Relaxed surfaces of KLiTe (P4/nmm)

Miller indices refer to the conventional cell with roughly a = 4.8 Å, c = 7.7 Å. A slab's termination, or an adsorbate's site, needn't be the most stable one. Unless it was free, the lattice is the bulk crystal's, which may come from another functional.

A (001) slab (4 K, 4 Li and 4 Te atoms), relaxed in r2SCAN:
12
Lattice="4.7734 0 0 0 4.7734 0 0 0 28.3307" pbc="T T F"
K 1.193 1.193 7.702
Te 3.58 3.58 8.7
Li 3.58 1.193 10.274
Li 1.193 3.58 10.274
Te 1.193 1.193 11.829
K 3.58 3.58 12.896
K 1.193 1.193 15.435
Te 3.58 3.58 16.501
Li 3.58 1.193 18.056
Li 1.193 3.58 18.056
Te 1.193 1.193 19.63
K 3.58 3.58 20.629

A (001) slab (6 K, 6 Li and 6 Te atoms), relaxed in r2SCAN with the first 6 atoms held:
18
Lattice="4.7734 0 0 0 4.7734 0 0 0 35.975" pbc="T T F"
K 1.193 1.193 15.424
Te 3.58 3.58 16.467
Li 3.58 1.193 17.987
Li 1.193 3.58 17.987
Te 1.193 1.193 19.508
K 3.58 3.58 20.551
K 1.193 1.193 7.668
Te 3.58 3.58 8.667
Li 3.58 1.193 10.24
Li 1.193 3.58 10.24
Te 1.193 1.193 11.794
K 3.58 3.58 12.857
K 1.193 1.193 23.118
Te 3.58 3.58 24.181
Li 3.58 1.193 25.735
Li 1.193 3.58 25.735
Te 1.193 1.193 27.308
K 3.58 3.58 28.307
